Relaxed structures: P4/nmm BaHI(001) on F-43m GaN(110)

2 cells of BaHI(001) on 3 of GaN(110), with [100] along [001]; the film is strained by +1.2% and −4.6% in the plane and +2.6% along its normal. The learned potential PET-MAD placed the film on the substrate, for up to three pairs of terminations. DFT then relaxed up to 6 Å on each side of the interface, with the rest of the substrate held and the rest of the film rigid, and the same atoms of each slab alone.

The strained slab of P4/nmm BaHI(001) alone (12 Ba, 12 H and 12 I atoms), relaxed in r2SCAN+rVV10:
36
Lattice="0 4.4965 0 -9.5386 0 0 0 0 34.56" pbc="T T F"
I -7.147 3.454 6.625
I -2.38 3.454 6.628
Ba -9.532 1.206 8.046
Ba -4.764 1.207 8.053
H -7.15 1.206 9.403
H -2.38 1.206 9.404
H -9.533 3.454 9.418
H -4.766 3.454 9.42
Ba -7.149 3.455 10.765
Ba -2.378 3.455 10.762
I -9.533 1.206 12.086
I -4.764 1.206 12.086
I -7.149 3.454 14.554
I -2.38 3.454 14.554
Ba -9.533 1.206 15.896
Ba -4.764 1.206 15.896
H -7.146 1.206 17.265
H -2.377 1.206 17.265
H -9.536 3.454 17.275
H -4.766 3.454 17.275
Ba -7.149 3.454 18.645
Ba -2.38 3.454 18.645
I -9.533 1.206 19.985
I -4.764 1.206 19.985
I -7.149 3.454 22.453
I -2.38 3.454 22.453
Ba -9.537 1.207 23.759
Ba -4.768 1.207 23.759
H -7.15 1.204 25.126
H -2.381 1.204 25.126
H -4.77 3.455 25.138
H 0 3.455 25.138
Ba -7.15 3.455 26.479
Ba -2.381 3.455 26.479
I -9.534 1.206 27.936
I -4.765 1.206 27.936
